Relaxed structures from a DFT study of gaseous PO; name: phosphorus monoxide

They can include metastable forms and fragments. An ion may have rearranged or come apart. Learned potentials proposed many of the starting structures.

The neutral form of PO (1 O and 1 P atoms, doublet), relaxed in ωB97X-D3(BJ):
2
pbc="F F F"
P 0.2 -0.332 -0.626
O -0.2 0.332 0.626

The cation of PO (1 O and 1 P atoms, charge +1, singlet), relaxed in ωB97X-D3(BJ):
2
pbc="F F F"
P 0.184 -0.303 -0.614
O -0.184 0.303 0.614

The anion of PO (1 O and 1 P atoms, charge -1, triplet), relaxed in ωB97X-D3(BJ):
2
pbc="F F F"
P 0.196 -0.359 -0.65
O -0.196 0.359 0.65
